Relaxed structures: Fm-3m Li2S(110) on Fd-3m ZnAl2S4(110)

3 cells of Li2S(110) on 1 of ZnAl2S4(110), with [1-1-2] along [1-10]; the film is strained by +1.8% and +1.8% in the plane and −0.7% along its normal. The learned potential PET-MAD placed the film on the substrate, for up to three pairs of terminations. DFT then relaxed up to 6 Å on each side of the interface, with the rest of the substrate held and the rest of the film rigid, and the same atoms of each slab alone.

The interface (24 Al, 54 Li, 75 S and 12 Zn atoms), relaxed in r2SCAN+rVV10:
165
Lattice="7.0583 0 0 0 9.9819 0 0 0 53.76" pbc="T T F"
S 7.057 0.901 7.379
S 7.054 6.536 7.861
Al 7.054 8.889 8.166
Zn 7.057 2.343 9.19
S 1.841 3.848 9.366
S 5.213 3.845 9.366
S 1.697 8.528 9.648
S 5.356 8.527 9.646
Al 1.514 6.059 9.665
Al 5.539 6.056 9.664
Zn 3.528 9.706 10.025
Al 3.527 3.751 10.989
S 3.527 6.124 11.001
S 0 1.146 11.373
S 3.529 1.405 11.411
S 7.056 6.344 11.375
Al 0 8.763 11.411
Al 1.746 1.295 13.044
Al 5.314 1.297 13.043
S 1.934 3.66 13.003
S 5.12 3.66 13.003
Zn 3.529 7.4 12.99
S 1.674 8.834 13.083
S 5.381 8.836 13.083
Zn 7.057 4.832 13.174
S 0 1.156 14.675
S 3.529 1.339 14.675
Al 3.529 3.743 14.805
Al 0 8.734 14.805
S 3.529 6.147 14.935
S 0 6.33 14.935
Zn 3.529 0 16.57
Zn 0 2.495 16.57
S 1.894 3.835 16.57
S 5.164 3.835 16.57
Al 1.765 6.239 16.57
Al 5.294 6.239 16.57
S 1.635 8.642 16.57
S 5.423 8.642 16.57
S 3.529 6.147 18.204
S 0 6.33 18.204
Al 3.529 3.743 18.334
Al 0 8.734 18.334
S 0 1.156 18.464
S 3.529 1.339 18.464
Al 1.765 1.248 20.099
Al 5.294 1.248 20.099
S 1.894 3.651 20.099
S 5.164 3.651 20.099
Zn 0 4.991 20.099
Zn 3.529 7.486 20.099
S 1.635 8.826 20.099
S 5.423 8.826 20.099
S 0 1.156 21.733
S 3.529 1.339 21.733
Al 3.529 3.743 21.863
Al 0 8.734 21.863
S 3.529 6.147 21.993
S 0 6.33 21.993
Zn 3.523 9.889 23.518
Al 1.758 6.22 23.608
Al 5.294 6.245 23.631
S 5.438 8.634 23.632
S 1.609 8.653 23.632
Zn 7.05 2.464 23.688
S 1.909 3.795 23.651
S 5.183 3.848 23.66
S 3.487 6.169 25.221
S 0.033 6.31 25.239
S 3.577 1.369 25.344
Al 3.598 3.821 25.443
Al 7.051 8.687 25.464
S 6.979 1.167 25.679
Al 5.089 0.713 26.926
Al 2.049 1.123 27.066
S 1.763 3.415 27.108
Zn 3.331 7.513 27.127
S 5.425 8.509 27.208
S 1.552 8.949 27.19
Zn 0.163 5.227 27.273
S 5.108 4.156 27.438
S 3.8 1.209 28.648
S 1.949 6.199 28.576
Al 3.183 4.26 28.664
Li 0.193 8.342 29.415
S 0.494 0.63 30.48
Li 5.203 9.738 30.507
S 5.245 7.265 30.595
Li 0.61 2.966 30.677
Li 2.933 6.644 30.708
Li 2.784 1.349 30.753
S 3.011 3.852 30.826
Li 5.209 4.971 30.908
Li 6.467 1.329 32.526
Li 6.58 6.646 32.488
Li 1.639 9.6 32.457
S 4.1 0.544 32.586
S 6.52 3.905 32.552
Li 4.152 8.071 32.624
Li 4.245 2.957 32.715
Li 1.74 4.834 32.705
S 1.836 7.224 32.686
S 0.595 0.563 34.559
Li 2.926 1.351 34.569
Li 0.624 3.029 34.575
S 2.986 3.88 34.586
Li 5.353 4.778 34.562
Li 3.017 6.399 34.614
S 5.355 7.232 34.597
Li 0.639 8.059 34.615
Li 5.324 9.71 34.585
S 4.154 0.565 36.578
Li 6.506 1.398 36.578
Li 4.157 3.059 36.578
S 6.507 3.892 36.578
Li 1.8 4.725 36.578
Li 6.51 6.386 36.578
S 1.802 7.219 36.578
Li 4.153 8.053 36.578
Li 1.804 9.713 36.578
S 0.625 0.565 38.565
Li 2.977 1.398 38.566
Li 0.628 3.059 38.565
S 2.978 3.892 38.565
Li 5.329 4.725 38.566
Li 2.981 6.386 38.565
S 5.331 7.219 38.565
Li 0.624 8.053 38.566
Li 5.334 9.713 38.565
S 4.154 0.565 40.553
Li 6.506 1.398 40.554
Li 4.157 3.059 40.553
S 6.507 3.892 40.553
Li 1.8 4.725 40.554
Li 6.51 6.386 40.553
S 1.802 7.219 40.553
Li 4.153 8.053 40.554
Li 1.804 9.713 40.553
S 0.626 0.565 42.511
Li 2.972 1.402 42.533
Li 0.635 3.054 42.53
S 2.978 3.892 42.511
Li 5.325 4.729 42.533
Li 2.988 6.381 42.53
S 5.331 7.22 42.511
Li 0.619 8.057 42.533
Li 5.341 9.709 42.53
Li 6.513 1.392 44.503
Li 4.146 3.067 44.505
Li 1.808 4.72 44.503
Li 6.499 6.394 44.505
Li 4.16 8.047 44.503
Li 1.793 9.721 44.505
S 4.155 0.566 44.552
S 6.508 3.893 44.552
S 1.802 7.22 44.552
Li 2.844 1.495 46.389
Li 0.768 2.962 46.383
Li 5.196 4.822 46.389
Li 3.121 6.29 46.383
Li 0.491 8.15 46.389
Li 5.474 9.617 46.383
S 0.627 0.567 46.45
S 2.98 3.894 46.45
S 5.332 7.221 46.45

The strained slab of Fm-3m Li2S(110) alone (54 Li and 27 S atoms), relaxed in r2SCAN+rVV10:
81
Lattice="7.0583 0 0 0 9.9819 0 0 0 28.8" pbc="T T F"
S 0.615 0.564 6.517
S 2.967 3.891 6.517
S 5.322 7.218 6.516
Li 2.833 1.493 6.575
Li 0.755 2.96 6.584
Li 5.185 4.819 6.576
Li 3.108 6.288 6.581
Li 0.479 8.147 6.576
Li 5.461 9.615 6.583
S 4.144 0.563 8.412
S 6.495 3.89 8.412
S 1.79 7.218 8.412
Li 6.501 1.391 8.461
Li 4.136 3.063 8.461
Li 1.795 4.72 8.461
Li 6.492 6.389 8.458
Li 4.147 8.046 8.46
Li 1.788 9.716 8.459
Li 2.958 1.399 10.432
Li 0.624 3.051 10.435
Li 5.31 4.729 10.434
Li 2.976 6.379 10.437
Li 0.604 8.053 10.433
Li 5.329 9.706 10.436
S 0.614 0.562 10.454
S 2.966 3.89 10.454
S 5.319 7.217 10.454
S 4.142 0.562 12.412
Li 6.494 1.396 12.412
Li 4.145 3.056 12.412
S 6.495 3.89 12.412
Li 1.788 4.723 12.412
Li 6.498 6.383 12.412
S 1.79 7.217 12.412
Li 4.141 8.05 12.412
Li 1.793 9.711 12.412
S 0.613 0.562 14.399
Li 2.965 1.396 14.4
Li 0.616 3.056 14.399
S 2.966 3.89 14.399
Li 5.317 4.723 14.4
Li 2.969 6.383 14.399
S 5.319 7.217 14.399
Li 0.612 8.05 14.4
Li 5.322 9.711 14.399
S 4.142 0.562 16.387
Li 6.494 1.396 16.387
Li 4.145 3.056 16.387
S 6.495 3.89 16.387
Li 1.788 4.723 16.387
Li 6.498 6.383 16.387
S 1.79 7.217 16.387
Li 4.141 8.05 16.387
Li 1.793 9.711 16.387
S 0.614 0.563 18.345
S 2.966 3.89 18.345
S 5.319 7.217 18.345
Li 2.96 1.4 18.367
Li 0.623 3.052 18.364
Li 5.313 4.727 18.367
Li 2.976 6.379 18.364
Li 0.607 8.054 18.367
Li 5.329 9.706 18.364
Li 6.501 1.39 20.337
Li 4.134 3.064 20.339
Li 1.796 4.717 20.337
Li 6.487 6.391 20.339
Li 4.149 8.044 20.337
Li 1.781 9.719 20.339
S 4.143 0.563 20.386
S 6.496 3.891 20.386
S 1.791 7.218 20.386
Li 2.832 1.493 22.223
Li 0.756 2.96 22.217
Li 5.184 4.82 22.223
Li 3.109 6.287 22.217
Li 0.479 8.147 22.223
Li 5.462 9.614 22.217
S 0.615 0.564 22.284
S 2.968 3.892 22.284
S 5.321 7.219 22.284
